Monoclinic NaTlS5 from first principles

NaTlS5 was built from RbTlS5 (Cm; itself a constructed crystal) by replacing Rb by Na.

Method
We optimised the atoms and lattice with plane-wave r2SCAN in our DFT code, keeping the symmetry. We then ran the hybrid HSE06 (VASP) on the result. For comparison we relaxed it with PBEsol (our DFT code).

Computing times, on virtual CPUs of a shared AMD EPYC server
Method | k-points | One run
r2SCAN (our DFT code) | 4×4×6 | 43 s on 1 CPU
PBEsol (our DFT code) | 4×4×6 | 17 s on 1 CPU
SCAN (GPAW) | 4×4×6 | not given
HSE06 (VASP) | 2×2×3 | not given
DD-PBE0 (our DFT code) | 2×2×3 | 23 s on 1 CPU
One run is the wall time to compute the 7-atom cell from scratch, at fixed geometry with those k-points, plus any analysis of its bands, orbitals and charges, which differs between methods. One run of DD-PBE0 (our DFT code) leaves out the run for its permittivity.

The cell's proportions changed by 28% as it relaxed. Spin-orbit coupling is left out of the properties listed below, though the crystal holds Tl. The formation energy's elemental references include the S8 molecule.

Structure
The crystal is monoclinic (Cm). Its primitive cell in POSCAR format:
NaTlS5
1.0
5.2353 -4.0608 0.6231
5.2353 4.0608 0.6231
-0.6997 0 4.0824
S Na Tl
5 1 1
Direct
0.2791 0.2791 0.8341
0.7287 0.2172 0.4677
0.2172 0.7287 0.4677
0.496 0.0744 0.552
0.0744 0.496 0.552
0.9913 0.9913 0.9633
0.5928 0.5928 0.0301

Properties
Property | r2SCAN | HSE06 | PBEsol
Band gap (eV) | 1.51 | 2.26 | 1.11
Formation energy (eV/atom) | −0.418 | n/a | −0.336
Volume per atom (Å³) | 25.30 | n/a | 23.62
Mean static permittivity | 10.8 | n/a | 12.4
Bulk modulus (GPa) | n/a | n/a | 17

In r2SCAN the gap is indirect; the valence edge is mainly S p; the conduction edge is mainly S p and Tl p. Local-orbital LDA in the program CP2K has no result, as its relaxation didn't settle in 14 steps. The machine-learned potential MACE-MPA-0 has no result, as it relaxes the crystal to another structure.

Stability
At 0 K, r2SCAN finds no imaginary vibration at the zone centre.